Relaxed point defects in Bi2ZrO5 (Pnma)

Each is one defect in a periodic cell, named by the atoms that it adds and removes. Nearby atoms may have rearranged, and its site needn't be the most stable one. Unless it was free, the lattice is the bulk crystal's, which may come from another functional.

N in place of one O atom (Bi32NO79Zr16, atomic moments summing to 0.8 μB), loosely relaxed in r2SCAN:
128
Lattice="0 0 -12.5591 9.9429 6.846 -6.2795 9.9429 -6.846 -6.2795" pbc="T T T"
Bi 16.621 -0.003 -22.091
O 14.842 1.717 -21.457
O 19.033 -0.197 -21.013
O 16.974 1.718 -19.892
O 14.066 -3.212 -19.801
O 14.072 -0.199 -19.814
O 14.07 3.637 -19.806
O 16.765 -1.694 -19.689
Zr 14.894 1.72 -19.238
Bi 18.146 0.011 -18.939
Bi 11.667 -3.418 -18.739
Bi 11.667 0.012 -18.741
Bi 11.667 3.427 -18.733
Zr 14.933 -1.696 -18.457
O 10.014 -1.719 -18.316
O 10.009 5.123 -18.315
O 13.068 1.707 -17.993
O 15.78 0.231 -17.899
O 12.858 -1.691 -17.818
O 10.782 -3.626 -16.674
O 7.884 -1.71 -16.739
O 10.777 0.204 -16.669
O 10.791 3.224 -16.661
O 7.887 5.138 -16.736
O 8.046 -5.141 -16.59
O 8.088 1.709 -16.548
O 15.01 -1.653 -16.253
Zr 9.953 -1.71 -16.097
Zr 9.955 5.14 -16.097
Bi 6.68 -3.437 -15.813
Bi 6.693 -0.004 -15.801
Bi 16.629 0.007 -15.811
Bi 6.694 3.409 -15.814
Bi 13.139 -3.449 -15.575
Bi 13.189 -0.021 -15.603
Bi 13.192 3.416 -15.598
Zr 9.873 -5.134 -15.321
Zr 9.922 1.714 -15.313
O 4.901 1.719 -15.172
O 14.836 1.696 -15.18
O 9.078 -3.217 -14.755
O 11.786 -1.731 -14.845
O 11.802 5.141 -14.849
O 9.099 -0.205 -14.735
O 19.041 -0.201 -14.739
O 11.994 1.708 -14.673
O 9.098 3.636 -14.741
N 11.973 -5.153 -14.626
O 7.022 1.711 -13.591
O 16.964 1.714 -13.599
O 14.086 -3.228 -13.528
O 4.126 -0.197 -13.526
O 14.063 -0.217 -13.532
O 14.069 3.621 -13.53
O 6.82 -1.685 -13.412
O 16.759 -1.698 -13.419
O 9.888 -5.107 -13.081
O 9.865 1.72 -13.097
Zr 14.886 1.705 -12.957
Zr 4.947 1.72 -12.949
Bi 8.214 -3.393 -12.67
Bi 8.216 0.015 -12.663
Bi 18.158 0.005 -12.669
Bi 8.223 3.449 -12.67
Bi 11.67 -3.446 -12.453
Bi 1.723 0.017 -12.455
Bi 11.665 -0.01 -12.469
Bi 11.665 3.408 -12.453
Zr 4.988 -1.696 -12.175
Zr 14.937 -1.716 -12.178
O 10.017 -1.74 -12.044
O 10.007 5.12 -12.028
O 3.114 1.705 -11.709
O 13.057 1.695 -11.718
O 5.822 -3.612 -11.603
O 5.817 0.216 -11.597
O 15.746 0.204 -11.603
O 5.808 3.23 -11.598
O 2.912 -1.706 -11.533
O 12.857 -1.714 -11.535
O 7.891 -1.723 -10.465
O 7.887 5.137 -10.457
O 10.799 -3.628 -10.378
O 0.815 0.208 -10.4
O 10.77 0.2 -10.403
O 10.79 3.215 -10.382
O 8.102 -5.108 -10.284
O 8.077 1.724 -10.266
O 5.028 -1.701 -9.95
O 14.979 -1.717 -9.959
Zr 9.962 -1.712 -9.81
Zr 9.957 5.135 -9.811
Bi 6.708 -3.423 -9.534
Bi 6.685 0.026 -9.524
Bi 6.668 3.434 -9.534
Bi 13.19 -3.413 -9.319
Bi 3.237 -0.01 -9.273
Bi 13.184 0.004 -9.324
Bi 13.181 3.441 -9.317
Zr 9.919 -5.134 -9.036
Zr 9.915 1.714 -9.035
O 4.933 1.669 -8.899
O 11.794 -1.701 -8.573
O 11.794 5.138 -8.57
O 9.095 -3.212 -8.459
O 9.102 -0.203 -8.459
O 9.09 3.633 -8.465
O 11.998 -5.133 -8.387
O 11.992 1.706 -8.396
O 7.024 1.704 -7.312
O 4.127 -0.225 -7.23
O 6.822 -1.705 -7.13
O 9.867 -5.125 -6.817
O 9.861 1.726 -6.821
Zr 4.954 1.704 -6.671
Bi 8.217 -3.413 -6.387
Bi 8.22 -0.001 -6.386
Bi 8.223 3.436 -6.398
Bi 1.724 -0.008 -6.177
Zr 4.995 -1.719 -5.887
O 3.118 1.7 -5.411
O 5.805 -3.634 -5.323
O 5.814 0.205 -5.313
O 5.817 3.212 -5.321
O 2.918 -1.732 -5.242
O 0.839 0.204 -4.101
O 5.037 -1.713 -3.67
Bi 3.242 0.007 -3.04

N in place of one O atom (Bi64NO159Zr32, charge -1), relaxed in r2SCAN:
256
Lattice="-9.9429 0 12.5591 9.9429 0 12.5591 -9.9429 13.6921 0" pbc="T T T"
O -6.807 8.552 0.85
N 0.914 0.195 2.219
O -1.86 1.717 2.296
O -4.896 5.141 2.609
Zr -9.926 11.995 2.743
Bi -3.236 3.421 3.039
Bi -3.238 6.854 3.034
Bi -6.688 6.855 3.249
Bi -6.683 10.294 3.256
Zr -0.013 1.677 3.506
O -5.034 8.559 3.677
O -8.079 11.953 4.042
O -0.846 3.644 4.101
O -10.8 10.465 4.116
O -10.831 13.475 4.114
O 2.084 1.748 4.234
O -7.882 8.559 4.182
O -2.909 8.559 5.248
O -2.915 1.713 5.25
O -5.813 3.634 5.321
O -5.811 6.645 5.321
O -5.807 10.482 5.324
O -3.115 5.139 5.432
O -5.817 13.508 5.362
O -0.067 1.696 5.751
O -10.007 8.557 5.755
Zr -4.99 1.715 5.899
Zr -4.986 8.565 5.895
Bi -1.712 0.001 6.183
Bi -1.705 3.428 6.159
Bi -1.719 6.844 6.178
Bi -11.663 10.277 6.176
Bi 1.752 0.012 6.4
Bi 1.734 3.413 6.387
Bi -8.211 6.859 6.387
Bi -8.214 10.275 6.387
Zr -4.943 5.14 6.67
Zr -4.947 12.004 6.667
O 0.075 5.136 6.816
O -9.868 11.984 6.82
O -6.822 1.719 7.133
O -6.814 8.562 7.136
O 3.124 1.726 7.157
O -4.125 3.22 7.245
O -4.118 7.058 7.242
O -4.116 10.068 7.243
O -4.128 0.211 7.25
O -7.02 5.14 7.315
O -7.022 11.975 7.331
O -2.048 5.138 8.387
O -11.995 11.982 8.396
O 0.854 0.207 8.47
O 0.849 3.216 8.466
O 0.849 7.05 8.46
O -9.091 7.058 8.46
O -9.09 10.067 8.466
O -1.848 1.71 8.578
O -11.79 8.56 8.572
O -1.847 8.558 8.566
O -4.888 5.145 8.884
O -14.84 11.984 8.89
O -4.893 11.99 8.89
Zr -9.914 5.138 9.033
Zr 0.026 5.133 9.033
Zr -9.917 11.984 9.038
Bi -3.253 0.006 9.323
Bi 6.708 0.005 9.312
Bi -3.241 3.419 9.309
Bi -3.243 6.851 9.317
Bi -13.185 10.267 9.316
Bi -3.244 10.264 9.309
Bi -6.687 3.426 9.523
Bi 3.249 3.423 9.531
Bi -6.689 6.843 9.527
Bi -6.692 10.277 9.528
Bi -6.689 13.688 9.539
Bi -16.642 13.678 9.571
Zr -0.02 1.71 9.816
Zr -9.958 8.559 9.811
Zr -0.016 8.555 9.806
O -5.04 1.721 9.949
O 4.902 1.712 9.96
O -5.041 8.563 9.951
O -8.086 5.139 10.271
O 1.854 5.133 10.278
O -8.087 11.981 10.282
O -7.88 1.741 10.446
O -10.782 3.632 10.385
O -0.843 3.63 10.387
O -10.781 6.639 10.383
O -0.841 6.639 10.382
O -10.783 10.475 10.385
O -0.846 10.474 10.377
O -10.781 13.487 10.391
O 2.06 1.712 10.465
O -7.881 8.559 10.458
O 2.061 8.554 10.452
O -2.908 1.713 11.527
O 7.029 1.715 11.528
O -2.917 8.546 11.52
O -12.846 8.553 11.516
O -5.804 3.638 11.595
O 4.129 3.63 11.604
O -5.808 6.643 11.598
O 4.131 6.632 11.599
O -15.745 10.468 11.583
O -5.813 10.479 11.601
O -15.694 13.478 11.585
O -5.816 13.488 11.607
O -3.112 5.138 11.71
O -13.043 11.977 11.71
O -3.118 11.987 11.712
O -10.008 1.715 12.025
O -0.066 1.714 12.034
O -10.004 8.555 12.028
O -0.068 8.56 12.023
Zr -4.989 1.712 12.173
Zr 4.952 1.715 12.178
Zr -14.926 8.552 12.166
Zr -4.985 8.561 12.171
Bi 8.2 -0.001 12.456
Bi -11.656 3.436 12.455
Bi -1.722 3.431 12.457
Bi -11.657 6.845 12.458
Bi -1.718 6.849 12.456
Bi -11.662 10.274 12.456
Bi -1.707 10.281 12.451
Bi -11.668 13.689 12.468
Bi -8.292 0.021 12.725
Bi 1.725 0.007 12.673
Bi -8.197 3.42 12.677
Bi 1.726 3.422 12.672
Bi -8.212 6.851 12.669
Bi 1.732 6.857 12.671
Bi -8.214 10.266 12.672
Bi 1.743 10.277 12.666
Zr -4.939 5.136 12.95
Zr -14.887 11.974 12.941
Zr 4.998 5.135 12.953
Zr -4.946 11.98 12.957
O -9.865 5.137 13.094
O 0.083 5.134 13.094
O 0.048 11.941 13.056
O -9.866 11.985 13.098
O -6.79 1.729 13.406
O 3.126 1.712 13.418
O -6.819 8.56 13.413
O -4.115 0.203 13.528
O 5.824 0.206 13.523
O -4.109 3.22 13.522
O 5.822 3.219 13.526
O -14.057 7.052 13.519
O -4.119 7.055 13.524
O -14.042 10.047 13.501
O -4.126 10.063 13.524
O -7.014 5.142 13.596
O 2.922 5.137 13.599
O -16.945 11.961 13.593
O -7.023 11.982 13.599
O 0.85 0.21 14.742
O -9.078 3.231 14.746
O 0.848 3.218 14.741
O -11.992 5.136 14.663
O -2.04 5.152 14.661
O -9.087 7.054 14.74
O 0.852 7.057 14.738
O -9.092 10.066 14.741
O 0.858 10.071 14.743
O -11.994 11.988 14.67
O -2.059 11.982 14.657
O -11.777 8.546 14.839
O -1.844 8.558 14.848
O -1.858 1.7 14.862
O -14.813 11.939 15.146
O -4.889 5.137 15.17
O -4.899 11.98 15.172
Zr -9.912 5.132 15.32
Zr 0.026 5.138 15.312
Zr -9.924 11.986 15.317
Bi 6.7 0.003 15.608
Bi -3.243 3.403 15.599
Bi -3.238 6.843 15.594
Bi -13.188 10.27 15.579
Bi -3.237 10.26 15.594
Bi -13.254 13.688 15.6
Bi -6.849 0.007 15.752
Bi 3.248 0.002 15.814
Bi -6.676 3.43 15.821
Bi 3.253 3.434 15.811
Bi -6.69 6.843 15.809
Bi -6.687 10.278 15.812
Zr -0.026 1.71 16.091
Zr -9.959 8.558 16.087
Zr -0.012 8.568 16.092
O 4.9 1.714 16.24
O -5.009 1.762 16.233
O -5.041 8.562 16.239
O 1.859 5.14 16.553
O -8.086 5.151 16.566
O -8.087 11.984 16.556
O 2.057 1.715 16.738
O -0.836 3.633 16.666
O -10.785 6.643 16.665
O -0.837 6.645 16.665
O -7.883 8.559 16.737
O -10.78 10.477 16.663
O -10.775 13.484 16.67
O -2.907 1.714 17.81
O -2.915 8.559 17.811
O -5.824 3.638 17.897
O -5.812 6.64 17.882
O -5.815 10.477 17.882
O -5.817 13.489 17.884
O -3.115 5.138 17.993
O -13.062 11.984 17.985
O -3.124 11.978 17.997
O -0.068 1.717 18.31
O -10.01 8.561 18.307
Zr -4.992 1.705 18.442
Zr -4.99 8.559 18.455
Bi -1.719 -0.001 18.728
Bi -1.72 3.43 18.738
Bi -1.717 6.846 18.735
Bi -11.667 10.276 18.73
Bi 1.726 3.424 18.945
Bi -8.214 6.845 18.946
Bi -8.221 10.264 18.942
Bi 1.733 0.005 18.96
Zr -4.944 5.135 19.235
Zr -4.946 11.984 19.233
O 0.078 5.144 19.372
O -9.861 11.979 19.378
O -6.821 8.557 19.691
O -4.098 0.213 19.807
O -4.116 3.219 19.805
O -4.123 7.055 19.807
O -4.129 10.062 19.809
O -7.022 5.14 19.885
O -7.023 11.977 19.876
O -2.048 5.131 20.944
O -11.993 11.981 20.943
O 0.851 0.205 21.028
O 0.844 3.221 21.012
O -9.099 10.051 21.008
O -1.842 1.717 21.13
O -4.894 5.135 21.452
Zr -9.914 11.976 21.592
Bi -3.242 3.419 21.872
Bi -3.242 6.854 21.877
Bi -6.691 6.834 22.087
Bi -6.691 10.263 22.07
Zr -0.013 1.713 22.371
O -5.029 8.537 22.51
O -8.082 11.938 22.804
O -10.786 13.487 22.942
O -3.112 5.133 24.27

Cr in place of one Zr atom (Bi32CrO80Zr15, charge +2), loosely relaxed in r2SCAN:
128
Lattice="0 0 -12.5591 9.9429 6.846 -6.2795 9.9429 -6.846 -6.2795" pbc="T T T"
Bi 16.604 -0.004 -22.118
O 14.854 1.71 -21.486
O 19.042 -0.195 -21.036
O 16.962 1.714 -19.908
O 14.038 -3.198 -19.753
O 14.073 -0.198 -19.824
O 14.068 3.62 -19.821
O 16.784 -1.78 -19.728
Zr 14.915 1.711 -19.252
Bi 18.189 0.032 -18.981
Bi 11.679 -3.444 -18.761
Bi 11.721 0.022 -18.737
Bi 11.72 3.392 -18.717
Zr 14.932 -1.7 -18.449
O 9.901 -1.532 -18.352
O 9.907 4.97 -18.354
O 13.104 1.71 -17.953
O 15.772 0.197 -17.901
O 12.841 -1.671 -17.801
O 10.712 -3.576 -16.735
O 7.884 -1.646 -16.721
O 7.889 5.075 -16.709
O 8.065 -5.138 -16.6
O 10.817 0.221 -16.618
O 10.816 3.218 -16.609
O 8.08 1.718 -16.418
O 14.989 -1.737 -16.249
Zr 9.971 -1.693 -16.065
Zr 9.968 5.131 -16.06
Bi 6.66 -3.432 -15.864
Bi 16.668 -0.015 -15.843
Bi 6.833 -0.048 -15.566
Bi 13.172 -0.019 -15.596
Bi 6.857 3.445 -15.559
Bi 13.184 3.422 -15.575
Bi 13.244 -3.47 -15.497
Zr 9.902 -5.129 -15.373
Zr 9.935 1.712 -15.266
O 14.831 1.721 -15.156
O 4.924 1.719 -15.04
O 9.083 -3.211 -14.78
O 11.744 -1.678 -14.777
O 11.738 5.141 -14.771
O 11.953 -5.147 -14.72
O 9.047 -0.201 -14.698
O 19.045 -0.201 -14.741
O 9.047 3.631 -14.694
O 12.027 1.712 -14.633
O 16.986 1.711 -13.613
O 14.178 -3.25 -13.52
O 6.827 -1.603 -13.473
O 4.098 -0.22 -13.486
O 14.074 -0.228 -13.514
O 7.075 1.719 -13.543
O 14.057 3.631 -13.499
O 16.778 -1.711 -13.336
O 9.819 -5.106 -13.127
O 9.91 1.714 -13.063
Zr 14.886 1.707 -12.958
Zr 4.954 1.713 -12.913
Bi 8.239 -3.406 -12.731
Bi 18.154 0.043 -12.649
Bi 11.663 -3.407 -12.452
Bi 1.732 0.009 -12.498
Bi 8.204 0.016 -12.516
Bi 11.641 -0.011 -12.473
Bi 11.645 3.357 -12.451
Bi 8.212 3.466 -12.512
Zr 4.986 -1.714 -12.18
Zr 14.905 -1.682 -12.232
O 10.057 -1.796 -12.05
O 10.048 5.195 -12.055
O 3.034 1.71 -11.796
O 13.058 1.689 -11.715
O 5.834 -3.611 -11.638
O 5.894 0.179 -11.631
O 15.774 0.226 -11.624
O 5.898 3.253 -11.636
O 2.898 -1.742 -11.531
O 12.848 -1.735 -11.55
O 7.904 -1.688 -10.458
O 0.759 0.164 -10.467
O 7.91 5.118 -10.46
O 10.839 -3.652 -10.379
O 10.739 0.189 -10.399
O 10.746 3.226 -10.39
O 8.102 -5.146 -10.308
O 8.055 1.703 -10.193
O 5.049 -1.689 -9.98
O 14.988 -1.711 -10
Zr 9.968 -1.735 -9.794
Zr 9.971 5.161 -9.797
Bi 6.728 -3.44 -9.582
Bi 6.58 0.011 -9.476
O 4.893 1.718 -9.464
Bi 6.577 3.373 -9.482
Bi 13.262 -3.403 -9.283
Bi 3.281 0.014 -9.262
Bi 13.183 0.001 -9.344
Bi 13.179 3.435 -9.329
Zr 9.961 -5.144 -9.05
Zr 9.911 1.708 -9.03
O 11.825 -1.717 -8.585
O 11.83 5.15 -8.583
O 9.095 -3.231 -8.474
O 12.014 -5.132 -8.37
O 9.124 -0.229 -8.411
O 11.989 1.717 -8.396
O 9.127 3.646 -8.414
O 4.174 -0.252 -7.284
O 6.346 1.735 -7.198
O 6.828 -1.697 -7.07
O 9.893 -5.131 -6.822
O 9.794 1.71 -6.816
Bi 8.211 -3.452 -6.394
Bi 8.314 -0.084 -6.36
Bi 8.319 3.527 -6.367
Bi 1.738 -0.098 -6.219
Zr 4.954 -1.729 -5.969
Cr 5.132 1.757 -6.018
O 3.426 1.709 -5.505
O 5.828 -3.643 -5.357
O 2.901 -1.702 -5.257
O 5.661 0.395 -5.182
O 5.692 3.069 -5.145
O 0.893 0.217 -4.106
O 5.058 -1.685 -3.731
Bi 3.312 -0.004 -3.024

Cr in place of one Zr atom (Bi32CrO80Zr15, charge +1, atomic moments summing to 0.9 μB), loosely relaxed in r2SCAN:
128
Lattice="0 0 -12.5591 9.9429 6.846 -6.2795 9.9429 -6.846 -6.2795" pbc="T T T"
Bi 16.617 -0.008 -22.089
O 14.851 1.715 -21.47
O 19.039 -0.202 -21.028
O 16.968 1.713 -19.891
O 14.043 -3.204 -19.758
O 14.076 -0.199 -19.816
O 14.069 3.623 -19.809
O 16.779 -1.713 -19.702
Zr 14.917 1.711 -19.234
Bi 18.189 0.03 -18.962
Bi 11.679 -3.439 -18.745
Bi 11.711 0.018 -18.726
Bi 11.711 3.397 -18.706
Zr 14.939 -1.694 -18.451
O 9.905 -1.539 -18.341
O 9.907 4.972 -18.346
O 13.1 1.707 -17.959
O 15.762 0.208 -17.875
O 12.843 -1.677 -17.802
O 10.71 -3.576 -16.724
O 7.874 -1.655 -16.733
O 7.879 5.09 -16.724
O 8.075 -5.141 -16.588
O 10.822 0.227 -16.624
O 10.824 3.214 -16.614
O 8.091 1.712 -16.466
O 14.994 -1.742 -16.242
Zr 9.966 -1.679 -16.058
Zr 9.966 5.121 -16.055
Bi 6.676 -3.427 -15.832
Bi 16.667 -0.019 -15.817
Bi 6.75 -0.005 -15.685
Bi 6.768 3.411 -15.683
Bi 13.182 -0.008 -15.58
Bi 13.189 3.437 -15.558
Bi 13.247 -3.455 -15.503
Zr 9.908 -5.13 -15.361
Zr 9.936 1.714 -15.267
O 4.918 1.72 -15.064
O 14.836 1.72 -15.14
O 9.082 -3.207 -14.768
O 11.758 -1.678 -14.78
O 11.76 5.144 -14.774
O 11.965 -5.139 -14.719
O 9.085 -0.199 -14.707
O 19.045 -0.205 -14.733
O 9.079 3.633 -14.712
O 12.028 1.715 -14.625
O 7.062 1.718 -13.562
O 16.983 1.712 -13.592
O 14.17 -3.341 -13.5
O 4.105 -0.213 -13.487
O 14.083 -0.244 -13.51
O 14.072 3.656 -13.496
O 6.828 -1.674 -13.431
O 16.778 -1.703 -13.351
O 9.852 -5.112 -13.13
O 9.906 1.722 -13.065
Zr 4.96 1.713 -12.916
Zr 14.884 1.709 -12.942
Bi 8.241 -3.404 -12.708
Bi 8.194 0.011 -12.593
Bi 18.155 0.04 -12.639
Bi 8.205 3.465 -12.6
Bi 1.736 0.004 -12.483
Bi 11.651 -0.03 -12.473
Bi 11.688 -3.442 -12.439
Bi 11.653 3.374 -12.447
Zr 4.996 -1.717 -12.177
Zr 14.929 -1.728 -12.192
O 10.062 -1.787 -12.039
O 10.052 5.184 -12.044
O 3.039 1.708 -11.788
O 13.067 1.69 -11.711
O 5.822 -3.624 -11.609
O 5.894 0.177 -11.639
O 15.771 0.207 -11.606
O 5.896 3.257 -11.646
O 2.9 -1.737 -11.528
O 12.866 -1.746 -11.545
O 7.903 -1.7 -10.456
O 0.758 0.165 -10.456
O 7.906 5.127 -10.459
O 10.831 -3.654 -10.371
O 10.754 0.189 -10.393
O 10.757 3.226 -10.384
O 8.099 -5.147 -10.278
O 8.069 1.702 -10.209
O 5.052 -1.685 -9.968
O 14.985 -1.703 -9.961
Zr 9.967 -1.733 -9.8
Zr 9.968 5.158 -9.802
Bi 6.723 -3.439 -9.558
Bi 6.613 0.015 -9.5
O 4.904 1.724 -9.476
Bi 6.606 3.369 -9.514
Bi 13.232 -3.403 -9.288
Bi 3.301 0.03 -9.254
Bi 13.185 0.008 -9.334
Bi 13.189 3.438 -9.315
Zr 9.948 -5.143 -9.032
Zr 9.918 1.707 -9.034
O 11.817 -1.71 -8.579
O 11.819 5.147 -8.578
O 9.097 -3.226 -8.465
O 12.012 -5.133 -8.363
O 9.115 -0.222 -8.42
O 11.988 1.712 -8.385
O 9.119 3.64 -8.425
O 4.201 -0.12 -7.246
O 6.422 1.707 -7.216
O 6.832 -1.702 -7.082
O 9.888 -5.131 -6.815
O 9.789 1.711 -6.818
Bi 8.211 -3.448 -6.383
Bi 8.288 -0.079 -6.368
Bi 8.293 3.518 -6.383
Bi 1.757 -0.06 -6.201
Cr 5.062 1.733 -6.161
Zr 4.984 -1.683 -5.917
O 3.346 1.695 -5.424
O 5.832 -3.624 -5.338
O 2.924 -1.685 -5.255
O 5.678 0.316 -5.169
O 5.693 3.116 -5.168
O 0.888 0.22 -4.099
O 5.045 -1.719 -3.682
Bi 3.278 0.003 -3.029

Mn in place of one Zr atom (Bi32MnO80Zr15, charge +3, atomic moments summing to 2 μB), loosely relaxed in r2SCAN:
128
Lattice="0 0 -12.5591 9.9429 6.846 -6.2795 9.9429 -6.846 -6.2795" pbc="T T T"
Bi 16.613 -0.285 -21.962
O 14.828 1.764 -21.477
O 19.037 -0.216 -21.01
O 14.09 -0.194 -19.856
O 16.958 1.715 -19.889
O 16.75 -1.624 -19.788
O 14.031 3.621 -19.771
O 14.021 -3.208 -19.737
Zr 14.899 1.701 -19.224
Bi 18.182 0.16 -18.895
Bi 11.622 -0.08 -18.787
Bi 11.67 -3.504 -18.684
Bi 11.703 3.334 -18.664
Zr 14.91 -1.677 -18.468
O 9.974 5.05 -18.351
O 9.988 -1.714 -18.329
O 13.065 1.65 -17.967
O 12.844 -1.689 -17.805
O 15.723 0.193 -17.835
O 8.125 -5.224 -16.657
O 10.808 -3.613 -16.661
O 7.881 -1.722 -16.715
O 10.794 0.199 -16.683
O 7.886 5.072 -16.735
O 8.139 1.611 -16.621
O 10.832 3.228 -16.622
O 14.969 -1.839 -16.197
Zr 9.971 -1.703 -16.093
Zr 9.972 5.132 -16.077
Bi 6.667 -3.691 -15.902
Bi 6.673 3.127 -15.881
Bi 16.73 -0.113 -15.719
Bi 13.226 0.148 -15.681
Bi 13.235 -3.308 -15.457
Bi 13.192 3.604 -15.524
Zr 9.931 -5.168 -15.362
Bi 6.789 -0.338 -15.419
Zr 9.937 1.676 -15.303
O 14.842 1.723 -15.165
O 4.898 1.769 -15.102
O 9.111 -3.242 -14.792
O 11.792 -1.647 -14.781
O 9.134 3.592 -14.759
O 11.808 5.217 -14.803
O 11.993 -5.104 -14.704
O 9.089 -0.22 -14.727
O 19.03 -0.188 -14.747
O 11.997 1.67 -14.647
O 14.064 -0.246 -13.551
O 7.074 1.718 -13.586
O 16.968 1.726 -13.598
O 14.118 -3.412 -13.473
O 6.815 -1.66 -13.506
O 4.136 -0.209 -13.541
O 14.081 3.667 -13.502
O 16.749 -1.654 -13.417
O 9.844 -5.116 -13.101
O 9.9 1.701 -13.022
Zr 4.947 1.694 -12.912
Zr 14.882 1.689 -12.948
Bi 8.296 -3.26 -12.769
Bi 8.186 3.615 -12.749
Bi 11.672 -0.126 -12.573
Bi 1.728 -0.07 -12.539
Bi 18.134 0.248 -12.5
Bi 11.754 -3.564 -12.373
Bi 8.211 0.236 -12.365
Bi 11.625 3.3 -12.408
Zr 4.988 -1.676 -12.161
Zr 14.948 -1.736 -12.206
O 10.064 5.159 -12.072
O 10.017 -1.766 -12.041
O 3.075 1.632 -11.755
O 13.043 1.635 -11.737
O 5.932 3.288 -11.717
O 5.811 -3.601 -11.631
O 12.873 -1.758 -11.557
O 5.858 0.176 -11.628
O 15.755 0.182 -11.592
O 2.91 -1.733 -11.523
O 7.911 5.142 -10.494
O 10.822 -3.629 -10.351
O 7.858 -1.702 -10.429
O 0.809 0.183 -10.446
O 10.775 0.194 -10.418
O 10.772 3.229 -10.39
O 8.078 -5.208 -10.29
O 8.096 1.612 -10.339
O 15.013 -1.788 -9.958
O 5.019 -1.732 -9.894
Zr 9.968 -1.699 -9.814
Zr 9.977 5.168 -9.816
Bi 6.674 -3.541 -9.617
Bi 6.626 3.282 -9.625
O 4.826 1.895 -9.49
Bi 13.153 0.113 -9.387
Bi 3.331 0.19 -9.36
Bi 6.744 -0.146 -9.259
Bi 13.2 3.548 -9.256
Bi 13.202 -3.318 -9.228
Zr 9.941 -5.154 -9.034
Zr 9.917 1.686 -9.042
O 11.781 -1.623 -8.559
O 11.809 5.21 -8.589
O 9.108 -3.215 -8.492
O 9.004 -0.176 -8.475
O 9.133 3.627 -8.48
O 12.004 -5.153 -8.379
O 11.973 1.699 -8.388
O 4.245 0.057 -7.281
O 6.778 -1.601 -7.16
O 6.698 1.621 -7.239
O 9.869 -5.108 -6.788
O 9.778 1.698 -6.799
Bi 8.243 -3.183 -6.477
Bi 8.275 3.677 -6.468
Mn 4.978 1.622 -6.3
Bi 1.741 -0.096 -6.25
Bi 8.108 0.293 -6.126
Zr 4.993 -1.688 -5.89
O 5.792 -3.624 -5.357
O 2.95 -1.671 -5.281
O 3.231 1.651 -5.32
O 5.69 3.098 -5.293
O 5.651 0.272 -5.223
O 0.873 0.226 -4.146
O 5.071 -1.769 -3.628
Bi 3.295 0.117 -3.118
